Relaxed point defects in YSi (Pnma)

Each is one defect in a periodic cell, named by the atoms that it adds and removes. Nearby atoms may have rearranged, and its site needn't be the most stable one. Unless it was free, the lattice is the bulk crystal's, which may come from another functional.

One Y vacancy (Si24Y23), relaxed in r2SCAN:
47
Lattice="-7.922 0 5.707 -15.844 0 0 0 -11.5233 0" pbc="T T T"
Y -6.505 -10.563 0.634
Si -12.199 -8.661 0.692
Si -4.267 -8.646 0.717
Y -14.422 -6.711 0.663
Y -6.501 -6.711 0.66
Si -12.178 -4.801 0.746
Si -4.249 -4.801 0.725
Y -14.422 -2.892 0.663
Y -6.501 -2.892 0.66
Si -4.267 -0.957 0.717
Si -12.199 -0.942 0.692
Si -16.11 -8.659 2.144
Si -8.214 -8.641 2.121
Si -16.147 -4.801 2.125
Si -8.23 -4.801 2.117
Si -8.214 -0.962 2.121
Si -16.11 -0.944 2.144
Y -18.426 -10.563 2.227
Y -10.438 -10.563 2.192
Y -18.383 -6.738 2.203
Y -10.466 -6.738 2.197
Y -18.383 -2.865 2.203
Y -10.466 -2.865 2.197
Si -7.643 -10.563 3.513
Y -13.321 -8.655 3.469
Y -5.395 -8.665 3.543
Y -13.305 -4.801 3.519
Y -5.38 -4.801 3.515
Y -13.321 -0.948 3.469
Y -5.395 -0.938 3.543
Si -15.568 -10.563 3.581
Si -15.556 -6.731 3.584
Si -7.619 -6.741 3.595
Si -15.556 -2.872 3.584
Si -7.619 -2.862 3.595
Si -19.507 -10.563 4.997
Si -11.576 -10.563 4.97
Y -17.264 -8.655 5.05
Si -19.501 -6.728 4.986
Si -11.582 -6.736 4.974
Y -9.346 -4.801 5.049
Si -19.501 -2.875 4.986
Si -11.582 -2.866 4.974
Y -17.264 -0.948 5.05
Y -9.308 -8.663 5.066
Y -17.262 -4.801 5.058
Y -9.308 -0.939 5.066

One Si vacancy (Si23Y24), relaxed in r2SCAN:
47
Lattice="-7.922 0 5.707 -15.844 0 0 0 -11.5233 0" pbc="T T T"
Y -14.46 -10.563 0.69
Y -6.473 -10.563 0.712
Si -12.178 -8.65 0.717
Si -4.245 -8.64 0.737
Y -14.44 -6.734 0.662
Y -6.505 -6.732 0.653
Si -12.186 -4.801 0.723
Si -4.26 -4.801 0.724
Y -14.44 -2.869 0.662
Y -6.505 -2.87 0.653
Si -12.178 -0.952 0.717
Si -4.245 -0.962 0.737
Si -8.222 -8.645 2.133
Si -16.146 -4.801 2.114
Si -8.226 -4.801 2.128
Si -8.222 -0.958 2.133
Y -18.355 -10.563 2.19
Y -10.471 -10.563 2.192
Si -16.134 -8.62 2.15
Y -18.367 -6.723 2.188
Y -10.464 -6.73 2.19
Y -18.367 -2.88 2.188
Y -10.464 -2.873 2.19
Si -16.134 -0.983 2.15
Y -13.332 -8.61 3.519
Y -5.379 -8.646 3.518
Y -13.302 -4.801 3.502
Y -5.383 -4.801 3.506
Y -13.332 -0.993 3.519
Y -5.379 -0.957 3.518
Si -7.618 -10.563 3.597
Si -15.553 -6.706 3.556
Si -7.624 -6.722 3.582
Si -15.553 -2.896 3.556
Si -7.624 -2.881 3.582
Si -19.458 -10.563 4.966
Si -11.628 -10.563 4.96
Y -17.232 -8.606 5.039
Si -19.495 -6.723 4.977
Si -11.594 -6.726 4.974
Y -17.26 -4.801 5.05
Y -9.352 -4.801 5.04
Si -19.495 -2.88 4.977
Si -11.594 -2.877 4.974
Y -17.232 -0.997 5.039
Y -9.352 -8.653 5.054
Y -9.352 -0.95 5.054
